Relaxed structures: R-3m TlErS2(0001) on P63/mmc MoSe2(0001)

6 cells of TlErS2(0001) on 8 of MoSe2(0001), with [1-100] along [11-20]; the film is strained by −3.1% and −3.1% in the plane and +2.5% along its normal. The learned potential PET-MAD placed the film on the substrate, for up to three pairs of terminations. DFT then relaxed up to 6 Å on each side of the interface, with the rest of the substrate held and the rest of the film rigid, and the same atoms of each slab alone.

The interface (18 Er, 32 Mo, 36 S, 64 Se and 18 Tl atoms), relaxed in r2SCAN+rVV10:
168
Lattice="6.6199 0 0 0 11.466 0 0 0 64" pbc="T T F"
Se 1.66 0.955 7.66
Se 4.97 0.955 7.66
Se 0.005 3.822 7.66
Se 3.315 3.822 7.66
Se 1.66 6.688 7.66
Se 4.97 6.688 7.66
Se 0.005 9.555 7.66
Se 3.315 9.555 7.66
Mo 0.003 1.91 9.314
Mo 3.313 1.91 9.314
Mo 1.658 4.777 9.314
Mo 4.968 4.777 9.314
Mo 0.003 7.643 9.314
Mo 3.313 7.643 9.314
Mo 1.658 10.51 9.314
Mo 4.968 10.51 9.314
Se 1.657 0.954 10.963
Se 4.967 0.954 10.963
Se 0.002 3.82 10.963
Se 3.312 3.82 10.963
Se 1.657 6.687 10.963
Se 4.967 6.687 10.963
Se 0.002 9.553 10.963
Se 3.312 9.553 10.963
Se 0 1.911 14.248
Se 3.31 1.911 14.248
Se 1.655 4.777 14.248
Se 4.965 4.777 14.248
Se 0 7.644 14.248
Se 3.31 7.644 14.248
Se 1.655 10.51 14.248
Se 4.965 10.51 14.248
Mo 1.655 0.956 15.907
Mo 4.965 0.956 15.907
Mo 0 3.822 15.907
Mo 3.31 3.822 15.907
Mo 1.655 6.688 15.907
Mo 4.965 6.688 15.907
Mo 0 9.555 15.907
Mo 3.31 9.555 15.907
Se 0 1.911 17.567
Se 3.31 1.911 17.567
Se 1.655 4.777 17.567
Se 4.965 4.777 17.567
Se 0 7.644 17.567
Se 3.31 7.644 17.567
Se 1.655 10.51 17.567
Se 4.965 10.51 17.567
Se 1.655 0.956 20.811
Se 4.965 0.956 20.811
Se 0 3.822 20.811
Se 3.31 3.822 20.811
Se 1.655 6.688 20.811
Se 4.965 6.688 20.811
Se 0 9.555 20.811
Se 3.31 9.555 20.811
Mo 0 1.911 22.47
Mo 3.31 1.911 22.47
Mo 1.655 4.777 22.47
Mo 4.965 4.777 22.47
Mo 0 7.644 22.47
Mo 3.31 7.644 22.47
Mo 1.655 10.51 22.47
Mo 4.965 10.51 22.47
Se 1.655 0.956 24.13
Se 4.965 0.956 24.13
Se 0 3.822 24.13
Se 3.31 3.822 24.13
Se 1.655 6.688 24.13
Se 4.965 6.688 24.13
Se 0 9.555 24.13
Se 3.31 9.555 24.13
Se 3.301 1.9 27.378
Se 6.607 1.903 27.381
Se 1.65 4.776 27.386
Se 4.959 4.779 27.384
Se 3.301 7.638 27.401
Se 6.613 7.639 27.402
Se 1.648 10.499 27.398
Se 4.959 10.492 27.396
Mo 4.951 0.943 29.038
Mo 1.646 0.955 29.041
Mo 3.309 3.81 29.035
Mo 6.61 3.817 29.036
Mo 1.648 6.681 29.057
Mo 4.955 6.681 29.055
Mo 3.305 9.546 29.058
Mo 6.614 9.549 29.061
Se 3.303 1.906 30.7
Se 6.599 1.907 30.682
Se 1.655 4.753 30.686
Se 4.958 4.764 30.704
Se 3.301 7.634 30.72
Se 6.61 7.632 30.715
Se 1.652 10.52 30.703
Se 4.958 10.509 30.716
Tl 1.062 1.728 34.1
Tl 0.966 5.596 34.112
Tl 0.97 9.355 34.1
S 5.513 1.736 35.995
S 2.181 3.659 35.967
S 5.495 5.564 36.024
S 2.177 7.472 35.988
S 5.498 9.376 36.021
S 2.184 11.278 35.971
Er 3.312 1.737 37.498
Er 6.592 3.645 37.524
Er 3.303 5.559 37.522
Er 6.59 7.47 37.543
Er 3.306 9.381 37.523
Er 6.593 11.294 37.525
S 1.111 1.737 39.047
S 4.379 3.642 39.046
S 4.38 11.298 39.047
S 1.101 5.554 39.062
S 4.375 7.469 39.061
S 1.102 9.385 39.063
Tl 5.5 1.737 41.336
Tl 2.19 3.648 41.336
Tl 5.5 5.559 41.336
Tl 2.19 7.471 41.336
Tl 5.5 9.382 41.336
Tl 2.19 11.293 41.336
S 3.292 1.737 43.631
S 6.602 3.648 43.631
S 3.292 5.559 43.631
S 6.602 7.47 43.631
S 3.292 9.381 43.631
S 6.602 11.292 43.631
Er 1.087 1.737 45.164
Er 4.397 3.648 45.164
Er 1.087 5.559 45.164
Er 4.397 7.47 45.164
Er 1.087 9.381 45.164
Er 4.397 11.292 45.164
S 5.499 1.737 46.698
S 2.189 3.648 46.698
S 5.499 5.559 46.698
S 2.189 7.47 46.698
S 5.499 9.381 46.698
S 2.189 11.292 46.698
Tl 3.293 1.737 48.992
Tl 6.603 3.648 48.992
Tl 3.293 5.559 48.992
Tl 6.603 7.471 48.992
Tl 3.293 9.382 48.992
Tl 6.603 11.293 48.992
S 1.058 1.739 51.259
S 4.417 3.65 51.268
S 1.058 5.561 51.259
S 4.417 7.472 51.268
S 1.058 9.383 51.259
S 4.417 11.294 51.268
Er 2.202 3.648 52.813
Er 2.202 7.47 52.813
Er 2.202 11.292 52.813
Er 5.483 1.737 52.855
Er 5.483 5.559 52.855
Er 5.483 9.381 52.855
S 3.28 1.74 54.376
S 6.618 3.648 54.423
S 3.28 5.562 54.376
S 6.618 7.47 54.423
S 3.28 9.384 54.376
S 6.618 11.292 54.423
Tl 1.183 1.737 56.31
Tl 1.183 5.559 56.31
Tl 1.183 9.381 56.31

The strained slab of R-3m TlErS2(0001) alone (18 Er, 36 S and 18 Tl atoms), relaxed in r2SCAN+rVV10:
72
Lattice="6.6199 0 0 0 11.466 0 0 0 35.84" pbc="T T F"
Tl 0.994 1.736 6.853
Tl 0.994 5.558 6.853
Tl 0.993 9.38 6.853
S 2.175 3.646 8.723
S 2.175 7.468 8.723
S 2.175 11.29 8.723
S 5.504 1.735 8.766
S 5.504 5.557 8.766
S 5.504 9.379 8.766
Er 3.305 1.735 10.262
Er 6.59 3.646 10.285
Er 3.305 5.557 10.262
Er 6.59 7.468 10.285
Er 3.305 9.379 10.262
Er 6.59 11.29 10.285
S 1.105 1.735 11.809
S 4.374 3.646 11.8
S 1.105 5.557 11.809
S 4.374 7.468 11.8
S 1.105 9.379 11.809
S 4.374 11.29 11.8
Tl 5.498 1.735 14.091
Tl 2.188 3.646 14.091
Tl 5.498 5.557 14.091
Tl 2.188 7.468 14.091
Tl 5.498 9.379 14.091
Tl 2.188 11.29 14.091
S 3.29 1.735 16.386
S 6.6 3.646 16.386
S 3.29 5.557 16.386
S 6.6 7.468 16.386
S 3.29 9.379 16.386
S 6.6 11.29 16.386
Er 1.085 1.735 17.919
Er 4.395 3.646 17.919
Er 1.085 5.557 17.919
Er 4.395 7.468 17.919
Er 1.085 9.379 17.919
Er 4.395 11.29 17.919
S 5.497 1.735 19.453
S 2.187 3.646 19.453
S 5.497 5.557 19.453
S 2.187 7.468 19.453
S 5.497 9.379 19.453
S 2.187 11.29 19.453
Tl 3.291 1.735 21.747
Tl 6.601 3.646 21.747
Tl 3.291 5.557 21.747
Tl 6.601 7.468 21.747
Tl 3.291 9.379 21.747
Tl 6.601 11.29 21.747
S 1.056 1.737 24.014
S 4.415 3.648 24.022
S 1.056 5.559 24.014
S 4.415 7.47 24.022
S 1.056 9.381 24.014
S 4.415 11.292 24.022
Er 5.481 1.734 25.609
Er 2.2 3.646 25.568
Er 5.481 5.556 25.609
Er 2.2 7.468 25.568
Er 5.481 9.378 25.609
Er 2.2 11.29 25.568
S 3.278 1.738 27.13
S 3.278 5.56 27.13
S 3.278 9.382 27.13
S 6.616 3.646 27.177
S 6.616 7.468 27.177
S 6.616 11.29 27.177
Tl 1.181 1.735 29.065
Tl 1.181 5.557 29.065
Tl 1.181 9.379 29.065
